Relaxed structures from a DFT study of H2 adsorbed on Ru(10-15) precovered with 2.4 (EtCp) per nm²

They can include metastable forms and reference structures, such as a clean host or a free molecule. Learned potentials proposed many of the starting structures, and made any amorphous part.

A slab (C28H38Ru100), relaxed in rev-vdW-DF2 with the first 50 atoms held:
166
Lattice="14.2115 0 0 -6.4626 11.9131 0 0 0 25" pbc="T T F"
Ru 7.378 0.919 6
Ru 6.086 3.301 6
Ru 4.793 5.684 6
Ru 3.501 8.067 6
Ru 2.208 10.449 6
Ru 0.273 0.148 6.134
Ru -1.02 2.53 6.134
Ru -2.312 4.913 6.134
Ru -3.605 7.296 6.134
Ru -4.897 9.678 6.134
Ru 4.793 1.058 6.803
Ru 3.501 3.441 6.803
Ru 2.208 5.824 6.803
Ru 0.916 8.206 6.803
Ru -0.377 10.589 6.803
Ru 11.899 0.287 6.937
Ru 10.607 2.67 6.937
Ru 9.314 5.053 6.937
Ru 8.022 7.435 6.937
Ru 6.729 9.818 6.937
Ru 2.208 1.198 7.607
Ru 0.916 3.581 7.607
Ru -0.377 5.963 7.607
Ru -1.669 8.346 7.607
Ru -2.962 10.729 7.607
Ru 9.314 0.427 7.741
Ru 8.022 2.81 7.741
Ru 6.729 5.192 7.741
Ru 5.437 7.575 7.741
Ru 4.144 9.957 7.741
Ru -0.377 1.338 8.411
Ru -1.669 3.72 8.411
Ru -2.962 6.103 8.411
Ru -4.254 8.485 8.411
Ru -5.547 10.868 8.411
Ru 6.729 0.567 8.544
Ru 5.437 2.949 8.544
Ru 4.144 5.332 8.544
Ru 2.852 7.714 8.544
Ru 1.559 10.097 8.544
Ru 11.25 1.477 9.214
Ru 9.957 3.86 9.214
Ru 8.665 6.242 9.214
Ru 7.372 8.625 9.214
Ru 6.08 11.008 9.214
Ru 4.144 0.706 9.348
Ru 2.852 3.089 9.348
Ru 1.559 5.471 9.348
Ru 0.267 7.854 9.348
Ru -1.026 10.237 9.348
Ru 8.668 1.62 10.006
Ru 7.375 4.005 10.022
Ru 6.092 6.381 10.009
Ru 4.793 8.771 10.004
Ru 3.496 11.146 10.014
Ru 1.566 0.855 10.131
Ru 0.278 3.232 10.136
Ru -1.014 5.608 10.111
Ru -2.318 8.007 10.12
Ru -3.595 10.376 10.127
Ru 6.088 1.76 10.765
Ru 4.8 4.142 10.775
Ru 3.495 6.526 10.783
Ru 2.212 8.905 10.769
Ru 0.911 11.291 10.784
Ru 11.89 3.374 10.925
Ru 8.018 10.519 10.931
Ru 13.176 0.976 10.951
Ru 10.592 5.73 10.954
Ru 9.294 8.136 10.956
Ru 3.458 1.878 11.621
Ru 2.179 4.27 11.644
Ru 0.896 6.659 11.632
Ru -0.425 9.031 11.593
Ru -1.697 11.412 11.645
Ru 10.575 1.112 11.702
Ru 9.298 3.494 11.717
Ru 8.008 5.891 11.73
Ru 6.702 8.267 11.723
Ru 5.415 10.657 11.696
Ru 0.878 2.026 12.339
Ru -0.38 4.407 12.322
Ru -3.008 9.17 12.328
Ru -4.255 11.564 12.314
Ru 7.984 1.253 12.448
Ru -1.714 6.83 12.385
Ru 6.677 3.635 12.537
Ru 5.384 6.044 12.451
Ru 4.129 8.369 12.451
Ru 2.839 10.789 12.559
Ru 12.554 2.241 13.125
Ru 9.937 6.959 13.097
Ru 7.436 11.695 13.131
Ru 5.381 1.4 13.235
Ru 11.299 4.567 13.166
Ru 2.882 6.2 13.201
Ru 1.581 8.537 13.235
Ru 8.702 9.363 13.175
Ru 0.262 10.918 13.238
Ru 4.131 3.839 13.269
H -0.699 7.115 13.79
H -1.568 7.22 14.076
C 6.709 4.053 14.73
C 3.335 10.105 14.724
C 2.689 11.382 14.739
H 4.411 9.964 14.827
H 9.677 0.414 14.872
C 6.859 2.625 14.879
H 7.532 4.758 14.86
H 7.819 2.118 14.986
H 6.53 8.632 15.016
C 7.254 9.446 15.021
H -3.161 11.671 14.998
C 11.669 2.334 15.105
C -1.285 3.042 15.145
H 9.553 3.14 15.135
C 10.616 3.358 15.065
C 5.313 4.37 15.093
C 2.376 9.057 15.138
H -2.485 9.26 15.124
C 6.903 10.868 15.058
C 1.27 11.183 15.102
C -1.608 4.475 15.152
H 9.629 6.15 15.187
C 1.086 9.739 15.24
C -6.072 11.594 15.229
C 5.596 2.044 15.279
C 11.188 4.653 15.318
H -0.867 5.256 15.324
H 5.917 11.236 15.343
C 4.627 3.141 15.382
H 1.579 6.311 15.429
C 8.642 9.309 15.363
C -4.993 10.617 15.351
H 11.502 1.325 15.486
H -0.342 2.663 15.539
H 5.011 5.347 15.473
H 0.489 0.688 15.635
H 3.765 7.537 15.7
H 9.132 8.405 15.72
H 0.744 11.893 15.744
H 2.783 2.122 15.76
H 0.234 9.305 15.764
C -3.606 11.007 15.768
H 5.508 1.129 15.871
H 2.676 3.879 15.872
C 10.481 5.862 15.865
H -3.03 6.713 15.875
C -2.655 9.85 16.043
C 3.319 3.017 16.12
C 2.827 7.973 16.097
C 1.816 6.86 16.362
H -1.681 10.232 16.383
H -3.704 11.634 16.676
H 0.866 7.257 16.756
H -3.047 9.179 16.823
H 2.206 6.138 17.095
H 3.095 8.455 17.059
H 9.15 4.83 17.256
C 9.898 5.638 17.266
C 3.515 2.934 17.642
H 9.409 6.55 17.64
H 4.131 2.064 17.916
H 4.019 3.835 18.023
H 10.692 5.357 17.974
H 2.547 2.84 18.156

A slab (C28H38Ru100), relaxed in rev-vdW-DF2 with the first 50 atoms held:
166
Lattice="14.2115 0 0 -6.4626 11.9131 0 0 0 25" pbc="T T F"
Ru 7.378 0.919 6
Ru 6.086 3.301 6
Ru 4.793 5.684 6
Ru 3.501 8.067 6
Ru 2.208 10.449 6
Ru 0.273 0.148 6.134
Ru -1.02 2.53 6.134
Ru -2.312 4.913 6.134
Ru -3.605 7.296 6.134
Ru -4.897 9.678 6.134
Ru 4.793 1.058 6.803
Ru 3.501 3.441 6.803
Ru 2.208 5.824 6.803
Ru 0.916 8.206 6.803
Ru -0.377 10.589 6.803
Ru 11.899 0.287 6.937
Ru 10.607 2.67 6.937
Ru 9.314 5.053 6.937
Ru 8.022 7.435 6.937
Ru 6.729 9.818 6.937
Ru 2.208 1.198 7.607
Ru 0.916 3.581 7.607
Ru -0.377 5.963 7.607
Ru -1.669 8.346 7.607
Ru -2.962 10.729 7.607
Ru 9.314 0.427 7.741
Ru 8.022 2.81 7.741
Ru 6.729 5.192 7.741
Ru 5.437 7.575 7.741
Ru 4.144 9.957 7.741
Ru -0.377 1.338 8.411
Ru -1.669 3.72 8.411
Ru -2.962 6.103 8.411
Ru -4.254 8.485 8.411
Ru -5.547 10.868 8.411
Ru 6.729 0.567 8.544
Ru 5.437 2.949 8.544
Ru 4.144 5.332 8.544
Ru 2.852 7.714 8.544
Ru 1.559 10.097 8.544
Ru 11.25 1.477 9.214
Ru 9.957 3.86 9.214
Ru 8.665 6.242 9.214
Ru 7.372 8.625 9.214
Ru 6.08 11.008 9.214
Ru 4.144 0.706 9.348
Ru 2.852 3.089 9.348
Ru 1.559 5.471 9.348
Ru 0.267 7.854 9.348
Ru -1.026 10.237 9.348
Ru 8.67 1.623 10.005
Ru 7.373 3.999 10.017
Ru 6.085 6.385 10.005
Ru 4.792 8.773 10.024
Ru 3.504 11.147 10.019
Ru 1.566 0.847 10.123
Ru 0.276 3.225 10.116
Ru -1.014 5.618 10.133
Ru -2.307 7.996 10.132
Ru -3.603 10.382 10.117
Ru 6.084 1.758 10.777
Ru 4.79 4.144 10.774
Ru 3.499 6.526 10.782
Ru 2.188 8.9 10.813
Ru 0.916 11.284 10.773
Ru 11.9 3.369 10.928
Ru 10.594 5.743 10.95
Ru 9.312 8.136 10.932
Ru 13.169 0.989 10.96
Ru 8.009 10.496 10.962
Ru 3.45 1.871 11.603
Ru 2.178 4.261 11.628
Ru 0.893 6.655 11.624
Ru -0.399 9.033 11.637
Ru -1.695 11.417 11.639
Ru 10.582 1.121 11.721
Ru 9.293 3.508 11.696
Ru 8.003 5.878 11.697
Ru 6.705 8.257 11.72
Ru 5.413 10.644 11.733
Ru 0.892 1.997 12.332
Ru -0.37 4.413 12.307
Ru -1.71 6.784 12.334
Ru -2.97 9.193 12.312
Ru -4.3 11.569 12.33
Ru 7.995 1.209 12.452
Ru 5.377 6.039 12.454
Ru 4.127 8.4 12.461
Ru 2.817 10.808 12.462
Ru 6.714 3.645 12.556
Ru 11.312 4.535 13.127
Ru 9.983 7.007 13.126
Ru 7.426 11.735 13.093
Ru 5.446 1.387 13.237
Ru 12.591 2.213 13.167
Ru 4.128 3.796 13.233
Ru 2.911 6.136 13.228
Ru 8.727 9.348 13.176
Ru 0.306 10.985 13.197
Ru 1.598 8.595 13.449
C 7.18 3.067 14.722
C 6.506 4.328 14.733
H 8.256 2.944 14.833
H 7.001 5.291 14.848
H -0.086 6.586 14.911
H 6.909 7.752 14.944
H 4.754 8.334 14.906
H 10.409 1.425 14.971
C 11.132 2.241 14.991
C 10.775 3.663 15.038
H 0.704 4.463 14.957
C 7.97 7.99 14.991
H -2.47 10.264 15.013
C 6.234 1.998 15.115
H 1.422 2.106 15.129
C 5.096 4.104 15.1
C 9.036 6.988 15.056
C 2.09 7.168 15.142
C 0.65 7.361 15.11
H 2.215 0.077 15.211
C 4.929 2.657 15.221
C -2.206 4.392 15.221
C -3.941 7.721 15.206
C 12.518 2.105 15.347
C -1.121 3.415 15.334
H 9.791 4.024 15.337
H 2.585 6.182 15.338
C -4.273 9.146 15.316
C 8.511 9.273 15.338
H 8.871 5.959 15.377
C 0.373 8.727 15.382
H -0.617 9.17 15.447
C 2.687 8.46 15.455
H -3.014 7.328 15.626
C 1.623 9.398 15.594
H 7.619 0.488 15.673
H 13.011 1.196 15.693
H 4.088 2.203 15.743
C 0.26 3.825 15.748
H 4.549 4.817 15.722
H -2.119 5.385 15.665
C 4.133 8.735 15.735
H 4.296 9.825 15.733
H 7.945 10.136 15.69
C -3.26 10.151 15.783
H 1.755 10.441 15.87
C 1.22 2.687 16.045
H 5.938 0.101 16.096
C 6.681 0.918 16.073
C -3.824 11.522 16.115
H 2.179 3.082 16.412
H 3.427 0.27 16.504
H 0.155 4.478 16.636
H -2.761 9.722 16.675
H 0.821 2.003 16.81
H -4.617 11.461 16.877
H 4.51 7.02 17.04
C 4.601 8.117 17.06
H 5.656 8.362 17.249
C 6.916 1.447 17.495
H 7.672 2.248 17.496
H 5.988 1.861 17.919
H 4.003 8.489 17.905
H 2.093 5.866 18.032
H 7.268 0.646 18.163
H 2.298 5.251 18.411

A slab (C28H38Ru100), relaxed in rev-vdW-DF2 with the first 50 atoms held:
166
Lattice="14.2115 0 0 -6.4626 11.9131 0 0 0 25" pbc="T T F"
Ru 7.378 0.919 6
Ru 6.086 3.301 6
Ru 4.793 5.684 6
Ru 3.501 8.067 6
Ru 2.208 10.449 6
Ru 0.273 0.148 6.134
Ru -1.02 2.53 6.134
Ru -2.312 4.913 6.134
Ru -3.605 7.296 6.134
Ru -4.897 9.678 6.134
Ru 4.793 1.058 6.803
Ru 3.501 3.441 6.803
Ru 2.208 5.824 6.803
Ru 0.916 8.206 6.803
Ru -0.377 10.589 6.803
Ru 11.899 0.287 6.937
Ru 10.607 2.67 6.937
Ru 9.314 5.053 6.937
Ru 8.022 7.435 6.937
Ru 6.729 9.818 6.937
Ru 2.208 1.198 7.607
Ru 0.916 3.581 7.607
Ru -0.377 5.963 7.607
Ru -1.669 8.346 7.607
Ru -2.962 10.729 7.607
Ru 9.314 0.427 7.741
Ru 8.022 2.81 7.741
Ru 6.729 5.192 7.741
Ru 5.437 7.575 7.741
Ru 4.144 9.957 7.741
Ru -0.377 1.338 8.411
Ru -1.669 3.72 8.411
Ru -2.962 6.103 8.411
Ru -4.254 8.485 8.411
Ru -5.547 10.868 8.411
Ru 6.729 0.567 8.544
Ru 5.437 2.949 8.544
Ru 4.144 5.332 8.544
Ru 2.852 7.714 8.544
Ru 1.559 10.097 8.544
Ru 11.25 1.477 9.214
Ru 9.957 3.86 9.214
Ru 8.665 6.242 9.214
Ru 7.372 8.625 9.214
Ru 6.08 11.008 9.214
Ru 4.144 0.706 9.348
Ru 2.852 3.089 9.348
Ru 1.559 5.471 9.348
Ru 0.267 7.854 9.348
Ru -1.026 10.237 9.348
Ru 8.669 1.619 10.004
Ru 7.378 4.007 10.009
Ru 6.091 6.383 10.011
Ru 4.792 8.769 10.005
Ru 3.494 11.145 10.016
Ru 1.569 0.856 10.135
Ru 0.281 3.232 10.138
Ru -1.014 5.607 10.111
Ru -2.317 8.006 10.12
Ru -3.595 10.377 10.127
Ru 6.081 1.758 10.768
Ru 4.795 4.144 10.762
Ru 3.493 6.526 10.784
Ru 2.212 8.905 10.769
Ru 0.912 11.289 10.784
Ru 13.177 0.975 10.948
Ru 11.892 3.372 10.922
Ru 8.017 10.517 10.932
Ru 10.591 5.729 10.954
Ru 9.296 8.137 10.954
Ru 3.467 1.886 11.637
Ru 0.894 6.655 11.631
Ru -0.427 9.03 11.592
Ru 10.577 1.11 11.702
Ru 9.299 3.494 11.709
Ru 2.183 4.267 11.652
Ru 8.012 5.893 11.722
Ru 6.7 8.265 11.722
Ru 5.412 10.655 11.697
Ru -1.7 11.421 11.653
Ru 0.877 2.023 12.343
Ru -0.381 4.406 12.322
Ru -3.006 9.171 12.328
Ru -4.256 11.564 12.317
Ru 7.982 1.25 12.445
Ru -1.716 6.824 12.387
Ru 6.684 3.639 12.489
Ru 5.374 6.038 12.457
Ru 4.124 8.367 12.453
Ru 2.833 10.787 12.57
Ru 12.549 2.233 13.122
Ru 9.938 6.959 13.096
Ru 7.431 11.686 13.129
Ru 11.293 4.558 13.165
Ru 2.876 6.202 13.208
Ru 1.566 8.533 13.232
Ru 8.707 9.359 13.18
Ru 0.251 10.925 13.238
Ru 5.421 1.42 13.264
Ru 4.143 3.836 13.284
H -0.701 7.089 13.796
H -1.57 7.18 14.086
C 6.904 3.971 14.638
H 7.824 4.546 14.747
C 3.275 10.081 14.757
C 2.651 11.371 14.759
H 9.657 0.392 14.898
C 6.823 2.541 14.892
H 6.415 8.621 14.931
H 4.347 9.924 14.876
C 10.564 3.303 15.028
C 5.593 4.522 14.986
C 7.167 9.408 14.981
C 6.868 10.841 15.036
H 7.699 1.912 15.055
C 11.619 2.284 15.08
H 1.93 2.904 15.133
H 9.502 3.073 15.067
H -2.547 9.077 15.136
C 1.226 11.196 15.111
H -3.166 11.505 15.092
C -1.339 2.995 15.163
C -1.667 4.426 15.184
H 5.442 5.573 15.243
H 9.563 6.088 15.184
C 2.291 9.052 15.156
C 1.011 9.759 15.233
C -6.081 11.516 15.221
C 5.491 2.212 15.328
C 11.124 4.596 15.314
C 8.539 9.208 15.347
C -5.038 10.491 15.341
H 5.893 11.237 15.32
H 11.448 1.269 15.439
C 4.723 3.467 15.413
H -0.934 5.208 15.385
H 1.257 6.401 15.541
H 0.514 0.599 15.645
H -0.407 2.607 15.571
H 3.551 7.412 15.716
H 8.98 8.279 15.703
H 0.14 9.338 15.734
H 0.692 11.91 15.743
C -3.653 10.82 15.815
H 5.241 1.328 15.922
C 10.407 5.796 15.867
H -3.106 6.648 15.89
C 2.368 2.748 16.134
C 2.674 7.953 16.126
C -2.742 9.628 16.073
H 2.671 1.694 16.201
C 3.561 3.678 16.349
H 3.235 4.726 16.259
C 1.555 6.96 16.447
H -1.777 9.969 16.476
H 0.662 7.471 16.839
H -3.183 8.932 16.803
H -3.764 11.402 16.752
H 1.593 2.931 16.894
H 3.018 8.427 17.068
H 9.075 4.746 17.243
H 1.879 6.234 17.206
C 9.817 5.558 17.263
H 3.935 3.553 17.386
H 9.32 6.465 17.64
H 10.61 5.277 17.973

A slab (C28H38Ru100), relaxed in rev-vdW-DF2 with the first 50 atoms held:
166
Lattice="14.2115 0 0 -6.4626 11.9131 0 0 0 27.5" pbc="T T F"
Ru 7.378 0.919 6
Ru 6.086 3.301 6
Ru 4.793 5.684 6
Ru 3.501 8.067 6
Ru 2.208 10.449 6
Ru 0.273 0.148 6.134
Ru -1.02 2.53 6.134
Ru -2.312 4.913 6.134
Ru -3.605 7.296 6.134
Ru -4.897 9.678 6.134
Ru 4.793 1.058 6.803
Ru 3.501 3.441 6.803
Ru 2.208 5.824 6.803
Ru 0.916 8.206 6.803
Ru -0.377 10.589 6.803
Ru 11.899 0.287 6.937
Ru 10.607 2.67 6.937
Ru 9.314 5.053 6.937
Ru 8.022 7.435 6.937
Ru 6.729 9.818 6.937
Ru 2.208 1.198 7.607
Ru 0.916 3.581 7.607
Ru -0.377 5.963 7.607
Ru -1.669 8.346 7.607
Ru -2.962 10.729 7.607
Ru 9.314 0.427 7.741
Ru 8.022 2.81 7.741
Ru 6.729 5.192 7.741
Ru 5.437 7.575 7.741
Ru 4.144 9.957 7.741
Ru -0.377 1.338 8.41
Ru -1.669 3.72 8.41
Ru -2.962 6.103 8.41
Ru -4.254 8.485 8.41
Ru -5.547 10.868 8.41
Ru 6.729 0.567 8.544
Ru 5.437 2.949 8.544
Ru 4.144 5.332 8.544
Ru 2.852 7.714 8.544
Ru 1.559 10.097 8.544
Ru 11.25 1.477 9.214
Ru 9.957 3.86 9.214
Ru 8.665 6.242 9.214
Ru 7.372 8.625 9.214
Ru 6.08 11.008 9.214
Ru 4.144 0.706 9.348
Ru 2.852 3.089 9.348
Ru 1.559 5.471 9.348
Ru 0.267 7.854 9.348
Ru -1.026 10.237 9.348
Ru 8.669 1.618 10.003
Ru 7.379 4.008 10.013
Ru 6.09 6.386 10.012
Ru 4.791 8.77 10.006
Ru 3.495 11.145 10.018
Ru 1.57 0.855 10.135
Ru 0.283 3.232 10.136
Ru -1.016 5.614 10.116
Ru -2.312 7.998 10.124
Ru -3.597 10.378 10.12
Ru 6.082 1.756 10.767
Ru 4.795 4.144 10.764
Ru 3.496 6.527 10.785
Ru 2.21 8.902 10.771
Ru 0.913 11.288 10.787
Ru 11.893 3.367 10.928
Ru 8.018 10.516 10.933
Ru 13.178 0.976 10.951
Ru 10.596 5.736 10.952
Ru 9.296 8.139 10.963
Ru 3.469 1.888 11.635
Ru 0.888 6.655 11.634
Ru -0.432 9.025 11.601
Ru 10.579 1.112 11.703
Ru 9.299 3.494 11.707
Ru 2.185 4.268 11.65
Ru 8.008 5.892 11.714
Ru 6.7 8.265 11.722
Ru 5.413 10.655 11.697
Ru -1.701 11.419 11.652
Ru 0.883 2.019 12.342
Ru -0.384 4.426 12.319
Ru -1.707 6.811 12.323
Ru -2.986 9.15 12.333
Ru -4.254 11.562 12.316
Ru 7.984 1.249 12.445
Ru 6.689 3.64 12.494
Ru 5.372 6.037 12.461
Ru 4.121 8.366 12.456
Ru 2.832 10.782 12.567
Ru 12.566 2.248 13.128
Ru 10.001 6.966 13.091
Ru 7.434 11.685 13.131
Ru 11.316 4.591 13.161
Ru 2.872 6.201 13.209
Ru 1.543 8.528 13.233
Ru 8.71 9.357 13.178
Ru 0.253 10.931 13.242
Ru 5.417 1.418 13.259
Ru 4.142 3.84 13.284
C 6.916 4.017 14.631
H 7.83 4.602 14.74
C 3.281 10.045 14.754
C 2.69 11.351 14.754
H 9.722 0.357 14.897
C 6.855 2.583 14.861
H 6.405 8.612 14.911
H 4.35 9.862 14.868
H 7.74 1.964 15.011
C 5.598 4.547 14.985
C 7.159 9.396 14.969
C 6.865 10.83 15.031
C 11.708 2.345 15.112
C -1.271 3.099 15.136
H 9.567 3.069 15.116
C 10.622 3.328 15.062
C -1.643 4.524 15.141
C 1.261 11.21 15.106
H -3.158 11.467 15.116
H 2.004 2.739 15.159
H 9.509 6.05 15.218
H -2.541 9.035 15.173
C 2.275 9.042 15.158
C 1.014 9.78 15.241
C -6.082 11.5 15.223
C 5.528 2.231 15.306
C 11.145 4.645 15.304
H -0.939 5.336 15.324
H 5.431 5.593 15.253
C 8.528 9.188 15.34
C -5.042 10.468 15.339
H 5.889 11.227 15.311
C 4.745 3.475 15.405
H 11.578 1.337 15.511
H -0.316 2.749 15.523
H 1.143 6.45 15.494
H 7.204 0.028 15.73
H 0.514 0.578 15.657
H 3.487 7.358 15.688
H 8.962 8.257 15.698
H 0.132 9.378 15.737
C 10.412 5.838 15.846
H -3.138 6.717 15.764
C -3.659 10.785 15.831
H 5.307 1.349 15.916
C 2.628 7.919 16.112
C -2.762 9.586 16.105
C 2.438 2.667 16.171
H 3.199 4.692 16.207
H 2.793 1.636 16.305
C 3.579 3.667 16.34
C 1.48 6.957 16.417
H -1.807 9.919 16.538
H 0.613 7.485 16.845
H -3.225 8.89 16.821
H -3.781 11.368 16.765
H 1.646 2.853 16.913
H 1.789 6.189 17.14
H 2.992 8.364 17.06
C 9.952 5.658 17.3
H 3.963 3.609 17.378
H 9.254 4.813 17.388
H 9.442 6.562 17.668
H 10.814 5.46 17.954
H -1.444 7.846 19.456
H -1.754 7.643 20.108
